Relaxed structures: F-43m YPtSb(100) on P4/nmm ThOTe(001)

4 cells of YPtSb(100) on 5 of ThOTe(001), with [01-1] along [120]; the film is strained by −0.5% and −0.5% in the plane and +0.6% along its normal. The learned potential PET-MAD placed the film on the substrate, for up to three pairs of terminations. DFT then relaxed up to 6 Å on each side of the interface, with the rest of the substrate held and the rest of the film rigid, and the same atoms of each slab alone.

The interface (30 O, 28 Pt, 28 Sb, 30 Te, 30 Th and 28 Y atoms), relaxed in r2SCAN+rVV10:
174
Lattice="4.1307 8.2614 0 -8.2614 4.1307 0 0 0 60.48" pbc="T T F"
Te -6.199 4.131 7.779
Te -2.068 4.131 7.779
Te 2.063 4.131 7.779
Te -2.068 8.262 7.779
Te 2.063 8.262 7.779
Th -0.004 2.065 9.33
Th -4.135 6.196 9.33
Th -0.004 6.196 9.33
Th -4.135 10.326 9.33
Th -0.004 10.326 9.33
O 0 -0.001 10.571
O -2.066 2.066 10.572
O -4.131 4.13 10.571
O 0 4.13 10.571
O -6.197 6.196 10.572
O -2.066 6.196 10.572
O 2.065 6.196 10.572
O -4.131 8.261 10.571
O 0 8.261 10.571
O -2.066 10.327 10.572
Th -6.199 4.132 11.84
Th -2.068 4.132 11.84
Th 2.063 4.132 11.84
Th -2.068 8.262 11.84
Th 2.063 8.262 11.84
Te -4.131 2.065 13.308
Te 0 2.065 13.308
Te -4.131 6.196 13.308
Te 0 6.196 13.308
Te -4.131 10.327 13.308
Te -6.196 4.131 15.435
Te -2.065 4.131 15.435
Te 2.065 4.131 15.435
Te -2.065 8.261 15.435
Te 2.065 8.261 15.435
Th -4.131 2.065 16.924
Th 0 2.065 16.924
Th -4.131 6.196 16.924
Th 0 6.196 16.924
Th -4.131 10.327 16.924
O 0 0 18.205
O -2.065 2.065 18.205
O -4.131 4.131 18.205
O 0 4.131 18.205
O -6.196 6.196 18.205
O -2.065 6.196 18.205
O 2.065 6.196 18.205
O -4.131 8.261 18.205
O 0 8.261 18.205
O -2.065 10.327 18.205
Th -6.196 4.131 19.485
Th -2.065 4.131 19.485
Th 2.065 4.131 19.485
Th -2.065 8.261 19.485
Th 2.065 8.261 19.485
Te -4.131 2.065 20.974
Te 0 2.065 20.974
Te -4.131 6.196 20.974
Te 0 6.196 20.974
Te -4.131 10.327 20.974
Te -6.196 4.131 23.102
Te -2.065 4.131 23.102
Te 2.065 4.131 23.102
Te -2.065 8.261 23.102
Te 2.065 8.261 23.102
Th -4.131 2.066 24.583
Th -0.004 2.068 24.551
Th -4.133 6.176 24.566
Th 0.003 6.215 24.565
Th -4.124 10.324 24.551
O -4.144 4.091 25.846
O 0.002 4.127 25.843
O -6.19 6.177 25.84
O 2.064 6.215 25.838
O -4.13 8.264 25.844
O 0.017 8.3 25.845
O -2.04 2.069 25.886
O -8.26 4.131 25.925
O -2.064 6.195 25.871
O -2.087 10.322 25.887
Th -6.194 8.261 27.011
Th -2.085 4.151 27.127
Th -2.043 8.241 27.128
Th 2.097 8.293 27.144
Th -6.226 4.098 27.15
Te -4.185 6.109 28.605
Te 0.062 6.282 28.601
Te -4.128 2.064 28.732
Te 0.05 2.221 28.69
Te -4.176 10.171 28.687
Pt -8.244 4.13 30.24
Pt -2.057 6.197 30.243
Y -3.189 3.9 31.637
Y -0.914 8.488 31.636
Y -7.125 6.352 31.719
Y -5.239 10.166 31.716
Sb -6.234 3.173 31.835
Sb 2.131 9.215 31.835
Sb -0.088 5.136 31.864
Sb -4.017 7.254 31.867
Pt -1.044 3.075 33.407
Pt -5.115 5.186 33.394
Pt 1.014 7.201 33.393
Pt -3.058 9.315 33.407
Sb -3.089 4.113 35.034
Sb -7.205 6.206 35.046
Sb -1.012 8.276 35.034
Sb -5.159 10.313 35.046
Y -6.181 3.122 35.077
Y -0.008 5.153 35.085
Y -4.093 7.235 35.085
Y 2.08 9.266 35.077
Pt -4.115 2.064 36.709
Pt -8.246 4.129 36.709
Pt -2.05 6.194 36.709
Pt -6.181 8.26 36.709
Sb -2.052 1.031 38.36
Sb -6.183 3.097 38.36
Y -3.085 4.129 38.36
Sb 0.013 5.162 38.36
Y -7.215 6.194 38.36
Sb -4.118 7.227 38.36
Y -1.019 8.259 38.36
Y -5.15 10.325 38.36
Pt -1.017 3.096 40.013
Pt -5.148 5.162 40.013
Pt 1.048 7.227 40.013
Pt -3.082 9.292 40.013
Y -2.052 1.031 41.663
Y -6.183 3.096 41.663
Sb -3.085 4.129 41.663
Y 0.013 5.162 41.663
Sb -7.216 6.195 41.663
Y -4.117 7.227 41.663
Sb -1.02 8.26 41.663
Sb -5.15 10.325 41.663
Pt -4.115 2.064 43.316
Pt -8.246 4.129 43.316
Pt -2.05 6.194 43.316
Pt -6.181 8.26 43.316
Sb -2.052 1.031 44.967
Sb -6.183 3.097 44.967
Y -3.085 4.129 44.967
Sb 0.013 5.162 44.967
Y -7.215 6.194 44.967
Sb -4.118 7.227 44.967
Y -1.019 8.259 44.967
Y -5.15 10.325 44.967
Pt -1.017 3.096 46.62
Pt -5.148 5.162 46.62
Pt 1.048 7.227 46.62
Pt -3.082 9.292 46.62
Y -2.049 1.032 48.248
Y -6.182 3.095 48.249
Y 0.014 5.161 48.249
Y -4.114 7.228 48.248
Sb -3.083 4.128 48.251
Sb -7.215 6.195 48.251
Sb -1.019 8.26 48.251
Sb -5.148 10.325 48.251
Pt -4.116 2.062 49.899
Pt -8.247 4.128 49.901
Pt -2.051 6.193 49.901
Pt -6.181 8.258 49.899
Y 0.945 2.114 51.533
Y -2.987 4.079 51.53
Y -1.12 8.31 51.533
Y -5.052 10.275 51.53
Sb -2.024 1.09 51.588
Sb -0.018 5.098 51.587
Sb -4.089 7.286 51.588
Sb -2.084 11.294 51.587
Pt -5.154 5.159 52.7
Pt 1.042 7.224 52.7

The strained slab of F-43m YPtSb(100) alone (28 Pt, 28 Sb and 28 Y atoms), relaxed in r2SCAN+rVV10:
84
Lattice="4.1307 8.2614 0 -8.2614 4.1307 0 0 0 35.84" pbc="T T F"
Pt -8.245 4.124 6.913
Pt -2.048 6.19 6.913
Sb -2.117 1.061 7.988
Sb -6.11 3.057 7.987
Y -3.138 4.009 8.049
Sb 0.087 5.122 7.987
Y -7.154 6.305 8.048
Sb -4.183 7.257 7.988
Y -0.958 8.37 8.048
Y -5.203 10.205 8.049
Pt -1.016 3.091 9.709
Pt -5.146 5.157 9.709
Pt 1.05 7.222 9.709
Pt -3.081 9.287 9.709
Y -2.042 1.022 11.317
Y -6.186 3.094 11.316
Sb -3.084 4.118 11.321
Y 0.01 5.16 11.316
Sb -7.209 6.194 11.321
Y -4.107 7.218 11.316
Sb -1.013 8.259 11.321
Sb -5.149 10.314 11.321
Pt -4.115 2.057 12.964
Pt -8.245 4.122 12.964
Pt -2.049 6.188 12.964
Pt -6.18 8.253 12.964
Y -3.084 4.122 14.615
Sb 0.014 5.155 14.615
Y -7.215 6.187 14.615
Sb -4.117 7.22 14.615
Y -1.019 8.253 14.615
Sb 2.079 9.286 14.615
Y -5.149 10.318 14.615
Sb -2.052 11.351 14.615
Pt -1.016 3.089 16.268
Pt -5.147 5.155 16.268
Pt 1.049 7.22 16.268
Pt -3.082 9.286 16.268
Sb -3.084 4.122 17.919
Y 0.014 5.155 17.919
Sb -7.215 6.188 17.919
Y -4.117 7.22 17.919
Sb -1.019 8.253 17.919
Y 2.079 9.285 17.919
Sb -5.15 10.318 17.919
Y -2.051 11.351 17.919
Pt -4.115 2.057 19.572
Pt -8.245 4.122 19.572
Pt -2.049 6.188 19.572
Pt -6.18 8.253 19.572
Y -3.084 4.122 21.222
Sb 0.014 5.155 21.222
Y -7.215 6.187 21.222
Sb -4.117 7.22 21.222
Y -1.019 8.253 21.222
Sb 2.079 9.286 21.222
Y -5.149 10.318 21.222
Sb -2.052 11.351 21.222
Pt -1.016 3.089 22.875
Pt -5.147 5.155 22.875
Pt 1.049 7.22 22.875
Pt -3.082 9.286 22.875
Y -2.048 1.025 24.503
Sb -3.082 4.122 24.506
Y 0.015 5.154 24.504
Sb -7.214 6.188 24.506
Y -4.114 7.221 24.503
Sb -1.018 8.254 24.506
Sb -5.147 10.318 24.506
Y -2.05 11.35 24.504
Pt -2.05 6.186 26.156
Pt -6.181 8.251 26.155
Pt 0.015 10.317 26.155
Pt -4.115 12.383 26.156
Sb -2.023 1.083 27.843
Y 0.946 2.107 27.788
Y -2.986 4.072 27.785
Sb -0.018 5.091 27.842
Sb -4.088 7.279 27.843
Y -1.119 8.303 27.788
Y -5.052 10.269 27.785
Sb -2.083 11.287 27.842
Pt -5.153 5.152 28.955
Pt 1.043 7.217 28.955
